Relaxed surfaces of DyPaNi2B8 (Pmc21)

Miller indices refer to the conventional cell with roughly a = 3.5 Å, b = 5.9 Å, c = 11.4 Å. A slab's termination, or an adsorbate's site, needn't be the most stable one. Unless it was free, the lattice is the bulk crystal's, which may come from another functional.

A (121) slab (80 B, 10 Dy, 20 Ni and 10 Pa atoms), relaxed in r2SCAN with the first 48 atoms held:
120
Lattice="9.0785 0 0 2.6222 11.6757 0 0 0 25.4276" pbc="T T F"
Pa 2.657 2.311 10.736
Pa 6.223 8.152 10.719
B 0.754 0.452 10.81
B 4.304 6.233 10.761
Ni 10.736 8.872 10.829
Ni 7.223 3.019 10.906
B 9.413 3.656 10.936
B 3.902 9.34 10.89
B 4.978 3.475 11.026
B 8.546 9.474 11.041
B 5.304 1.753 11.077
B 8.857 7.675 11.06
B 1.954 0.119 12.174
B 5.84 4.337 12.221
B 5.503 6.027 12.151
B 4.869 10.025 12.176
B 1.389 4.164 12.292
Ni 3.58 4.773 12.318
B 9.496 10.158 12.308
B 6.48 1.567 12.442
B 10.032 7.333 12.394
Ni 2.677 10.598 12.382
Dy 8.138 5.482 12.479
Dy 7.199 11.316 12.501
Pa 9.113 1.881 12.936
Pa 3.601 7.722 12.92
B 7.211 0.021 13.01
B 1.682 5.803 12.962
Ni 8.114 8.442 13.029
Ni 4.6 2.589 13.106
B 6.791 3.226 13.137
B 10.358 8.909 13.09
B 2.356 3.045 13.226
B 5.923 9.043 13.241
B 2.682 1.323 13.277
B 6.234 7.245 13.26
B 3.218 3.907 14.421
B 2.881 5.597 14.351
B 2.247 9.594 14.377
B 11.032 11.364 14.375
B 7.845 3.733 14.493
Ni 10.037 4.342 14.519
B 6.874 9.728 14.508
B 3.858 1.137 14.642
B 7.41 6.903 14.594
Ni 9.134 10.168 14.582
Dy 5.516 5.052 14.679
Dy 4.576 10.885 14.701
B 1.835 5.154 7.919
B 1.621 6.773 7.944
B 10.031 10.933 7.934
B 7.119 0.841 7.972
Dy 0.785 0.567 8.071
B 6.769 5.061 8.112
Dy 4.333 6.325 8.056
B 2.76 2.483 8.224
Ni 8.922 5.681 8.18
B 6.333 8.169 8.161
B 5.695 11.054 8.164
Ni 7.969 11.44 8.174
B 3.448 0.977 8.402
Pa 8.927 8.6 8.429
Pa 5.396 2.786 8.478
B 7.789 3.818 8.526
B 6.998 6.686 8.472
B 6.584 9.73 8.515
B 3.001 4.1 8.636
Ni 4.431 9.327 8.724
B 11.185 9.867 8.728
B 7.906 2.169 8.831
Ni 0.862 3.454 8.793
B 2.401 8.105 8.781
B 4.561 0.538 9.975
B 4.048 4.609 10.038
B 8.415 4.723 9.985
B 8.112 6.447 9.986
B 7.457 10.442 9.979
B 3.092 10.575 10.02
B 3.599 7.791 10.148
B 9.119 2.015 10.221
Ni 6.204 5.258 10.211
Ni 5.338 11.058 10.288
Dy 7.23 0.075 10.388
Dy 1.703 5.906 10.371
Pa 6.499 1.459 15.078
Pa 10.041 7.292 15.065
Ni 1.974 2.116 15.224
B 8.115 5.369 15.192
Ni 5.469 7.991 15.153
B 7.18 11.266 15.257
B 9.153 0.897 15.449
B 8.87 2.652 15.434
B 4.102 2.786 15.435
B 3.614 6.832 15.45
B 7.685 8.485 15.38
B 3.311 8.629 15.437
B 9.28 5.173 16.647
Ni 7.322 3.928 16.662
B 8.615 9.185 16.749
Ni 6.376 9.755 16.727
B 8.35 10.921 16.664
B 1.225 0.682 16.908
B 5.186 3.324 16.87
B 9.465 3.532 16.945
Dy 2.787 4.61 16.918
B 4.783 6.444 16.865
B 4.213 9.325 16.873
Dy 10.956 10.436 16.957
Ni 8.349 1.693 17.25
B 5.521 4.946 17.195
Ni 2.803 7.598 17.241
B 4.586 10.88 17.241
B 1.422 2.292 17.331
B 5.139 8.032 17.277
Pa 3.857 1.058 17.366
Pa 7.378 6.83 17.36
B 6.437 0.599 17.488
B 9.993 6.535 17.484
B 9.694 8.095 17.545
B 6.265 2.189 17.567

A (104) slab (80 B, 10 Dy, 20 Ni and 10 Pa atoms), relaxed in r2SCAN with the first 48 atoms held:
120
Lattice="5.8998 0 0 0 17.9371 0 0 0 25.4485" pbc="T T F"
Dy 0.723 4.758 10.742
Dy 5.177 13.727 10.742
B 2.29 2.582 10.821
B 3.61 11.55 10.821
Ni 5.214 0.367 10.854
B 5.104 2.682 10.942
Ni 0.686 9.335 10.854
B 0.796 11.65 10.942
B 1.621 7.235 11.026
B 4.279 16.204 11.026
B 5.711 7.286 11.087
B 0.189 16.255 11.087
B 2.74 3.691 12.158
B 4.586 3.732 12.207
B 1.313 12.701 12.207
B 3.159 12.66 12.158
B 2.121 8.309 12.318
B 3.778 17.277 12.318
Ni 3.645 1.639 12.387
B 5.233 8.411 12.442
Ni 2.255 10.608 12.387
B 0.667 17.38 12.442
Pa 3.676 6.216 12.498
Pa 2.223 15.185 12.498
Dy 0.723 2.104 12.946
Dy 5.177 11.072 12.946
B 3.61 8.896 13.025
B 2.29 17.864 13.025
B 5.104 0.027 13.146
Ni 0.686 6.681 13.058
B 0.796 8.996 13.146
Ni 5.214 15.65 13.058
B 1.621 4.581 13.229
B 4.279 13.55 13.229
B 5.711 4.632 13.291
B 0.189 13.6 13.291
B 2.74 1.037 14.362
B 4.586 1.078 14.411
B 1.313 10.047 14.411
B 3.159 10.006 14.362
B 2.121 5.654 14.522
B 3.778 14.623 14.522
B 5.233 5.757 14.646
Ni 2.255 7.954 14.591
B 0.667 14.726 14.646
Ni 3.645 16.922 14.591
Pa 3.676 3.562 14.702
Pa 2.223 12.53 14.702
B 1.426 0.138 7.929
B 3.027 0.115 7.89
B 2.873 9.083 7.89
B 4.474 9.107 7.929
Pa 2.19 2.618 8.061
B 3.778 4.593 8.143
Pa 3.71 11.587 8.061
B 2.122 13.561 8.143
B 0.712 4.778 8.201
Ni 3.688 7.056 8.197
B 5.187 13.747 8.201
Ni 2.212 16.024 8.197
B 2.284 5.253 8.515
Dy 0.735 7.49 8.475
B 3.615 14.222 8.515
Dy 5.165 16.459 8.475
B 5.14 5.387 8.601
B 0.76 14.356 8.601
B 0.161 1.025 8.747
B 4.303 1.018 8.679
Ni 5.229 3.157 8.706
B 1.597 9.987 8.679
B 5.739 9.994 8.747
Ni 0.671 12.126 8.706
B 3.784 2.053 10.038
B 2.748 6.344 9.954
B 4.585 6.374 10.015
B 2.116 11.021 10.038
B 1.315 15.342 10.015
B 3.152 15.312 9.954
B 0.663 2.135 10.186
B 5.237 11.104 10.186
Ni 3.654 4.33 10.278
Ni 2.246 13.298 10.278
Pa 3.687 8.884 10.357
Pa 2.213 17.852 10.357
Dy 5.167 8.387 15.055
Dy 0.733 17.356 15.055
Ni 0.671 3.965 15.155
Ni 5.229 12.934 15.155
B 3.592 6.214 15.276
B 2.308 15.182 15.276
B 1.627 1.951 15.422
B 0.811 6.275 15.422
B 4.273 10.919 15.422
B 5.089 15.243 15.422
B 5.716 1.984 15.488
B 0.184 10.953 15.488
B 3.119 7.369 16.624
B 2.781 16.337 16.624
Ni 2.243 5.121 16.708
B 1.33 7.371 16.701
Ni 3.657 14.089 16.708
B 4.57 16.34 16.701
B 2.177 2.913 16.862
B 3.723 11.882 16.862
Pa 3.681 0.824 17.004
B 5.21 3.027 17.024
Pa 2.219 9.793 17.004
B 0.69 11.996 17.024
Ni 0.723 1.302 17.256
B 3.648 3.453 17.279
B 0.8 3.683 17.297
Ni 5.177 10.271 17.256
B 2.252 12.422 17.279
B 5.099 12.652 17.297
Dy 5.121 5.72 17.382
Dy 0.779 14.689 17.382
B 0.071 8.332 17.498
B 4.352 8.333 17.471
B 1.548 17.301 17.471
B 5.829 17.301 17.498

A (100) slab (48 B, 6 Dy, 12 Ni and 6 Pa atoms), relaxed in r2SCAN with the first 24 atoms held:
72
Lattice="5.8998 0 0 0 11.4584 0 0 0 24.1251" pbc="T T F"
Ni 2.255 0.992 11.2
Dy 5.177 1.719 11.2
Pa 2.223 4.002 11.2
Ni 5.214 4.729 11.2
Ni 3.645 6.721 11.2
Dy 0.723 7.448 11.2
Pa 3.676 9.731 11.2
Ni 0.686 10.459 11.2
B 3.61 0.39 12.925
B 0.796 0.546 12.925
B 3.159 2.127 12.925
B 1.313 2.191 12.925
B 4.279 3.52 12.925
B 0.189 3.599 12.925
B 3.778 5.2 12.925
B 0.667 5.36 12.925
B 2.29 6.119 12.925
B 5.104 6.275 12.925
B 2.74 7.856 12.925
B 4.586 7.92 12.925
B 1.621 9.249 12.925
B 5.711 9.328 12.925
B 2.121 10.929 12.925
B 5.233 11.09 12.925
Dy 5.216 1.687 7.705
Pa 2.288 4.05 7.735
Dy 0.684 7.417 7.705
Pa 3.612 9.779 7.735
Ni 2.261 0.95 7.979
Ni 5.182 4.733 7.98
Ni 3.638 6.679 7.979
Ni 0.718 10.462 7.98
B 3.166 2.145 9.42
B 1.318 2.219 9.427
B 4.267 3.505 9.422
B 0.231 3.603 9.428
B 0.698 5.369 9.446
B 2.733 7.874 9.42
B 4.582 7.948 9.427
B 1.633 9.234 9.422
B 5.669 9.333 9.428
B 5.202 11.098 9.446
B 3.632 0.367 9.451
B 0.799 0.544 9.473
B 3.756 5.181 9.522
B 2.268 6.096 9.451
B 5.101 6.274 9.473
B 2.144 10.91 9.522
Ni 2.263 1.023 14.498
Ni 5.22 4.718 14.494
Ni 3.637 6.752 14.498
Ni 0.68 10.447 14.494
Dy 5.203 1.714 14.783
Dy 0.697 7.443 14.783
Pa 2.249 4.029 14.896
Pa 3.651 9.759 14.896
B 3.576 0.433 16.243
B 3.147 2.096 16.249
B 0.618 5.357 16.243
B 2.324 6.162 16.243
B 2.753 7.826 16.249
B 5.282 11.086 16.243
B 1.363 2.153 16.267
B 0.166 3.635 16.252
B 4.343 3.575 16.256
B 4.537 7.882 16.267
B 1.557 9.304 16.256
B 5.734 9.364 16.252
B 3.816 5.238 16.406
B 2.083 10.967 16.406
B 0.796 0.562 16.481
B 5.103 6.291 16.481

A (112) slab (64 B, 8 Dy, 16 Ni and 8 Pa atoms), relaxed in r2SCAN with the first 36 atoms held:
96
Lattice="6.8345 0 0 -3.3514 12.9141 0 0 0 26.2851" pbc="T T F"
B 3.88 4.395 11.166
B 0.115 9.258 11.213
Dy 2.234 2.32 11.255
B 0.052 0.946 11.355
Ni -1.536 7.775 11.606
B -2.036 12.707 11.588
B -0.395 2.525 11.882
Ni 2.76 11.776 12.013
B 3.168 7.032 12.068
Ni 4.756 0.994 12.228
B 4.312 5.769 12.166
B 1.082 10.233 12.357
Ni 2.202 4.999 12.627
B 2.716 0.088 12.665
B 0.649 11.84 12.908
B 0.576 3.513 13.035
Pa -1.564 10.452 12.98
B 3.614 8.371 13.058
B 2.644 9.882 13.204
B -1.238 6.238 13.256
Dy 0.986 7.74 13.25
Pa 4.783 3.657 13.631
B 0.163 5.187 13.633
B 3.105 1.525 13.668
B 2.138 3.021 13.809
Dy 0.492 0.946 13.897
B -1.627 7.884 13.856
B 1.794 12.486 13.998
Ni 3.557 6.401 14.249
B 3.057 11.334 14.231
B 4.698 1.152 14.524
B 1.426 5.658 14.71
Ni 1.018 10.402 14.655
B 2.57 4.395 14.808
Ni -0.337 12.535 14.871
B -0.66 8.859 15
B 2.11 8.977 8.201
Pa 1.523 6.481 8.349
B 4.599 6.851 8.264
B 3.517 8.062 8.341
B -1.039 5.708 8.387
B -0.175 4.337 8.54
Dy 4.011 3.696 8.618
B 1.631 2.222 8.789
B 1.84 10.465 8.761
B 2.942 1.279 9.06
B 1.362 3.914 9.12
Ni 0.316 9.082 9.109
B -1.891 8.447 9.205
B -0.78 7.152 9.396
Ni 1.078 0.376 9.566
Ni -0.3 2.491 9.622
B 2.831 11.627 9.707
B 4.454 1.455 9.904
B 5.748 0.331 10.122
Ni 3.892 6.35 10.151
Pa 0.24 11.887 10.165
B 2.343 4.882 10.32
B -1.414 9.73 10.328
B -2.424 11.295 10.482
B 0.495 7.586 10.585
Dy 2.842 9.133 10.654
B 4.873 2.896 10.991
Pa -0.303 5.04 11.009
B 1.888 6.559 10.963
Ni 0.461 3.613 15.204
B -2.373 11.652 15.27
Pa 3.541 9.089 15.55
B -1.042 10.493 15.539
B 5.654 2.165 15.662
B 1.877 7.001 15.748
B 3.845 4.891 15.947
Dy -0.753 6.357 15.85
B 0.913 8.516 15.87
B 5.136 3.79 16.178
B 1.334 0.167 16.311
Pa 3.052 2.191 16.333
B 0.482 1.73 16.451
B 3.424 6.518 16.632
Dy 2.149 12.469 16.629
Ni 1.815 5.041 16.94
B 1.315 9.972 16.958
B -0.01 11.01 16.97
B -0.543 12.579 17.02
Ni -0.746 8.971 17.222
B 0.969 3.155 17.281
Ni -2.141 11.068 17.278
Ni 5.903 2.719 17.587
B 4.442 7.546 17.809
B 2.822 10.132 17.78
B 0.154 4.331 18.084
B 4.085 9.195 18.103
B 0.145 5.897 18.341
B -0.788 7.211 18.264
Pa 1.835 7.831 18.265
Dy 4.509 5.04 18.484
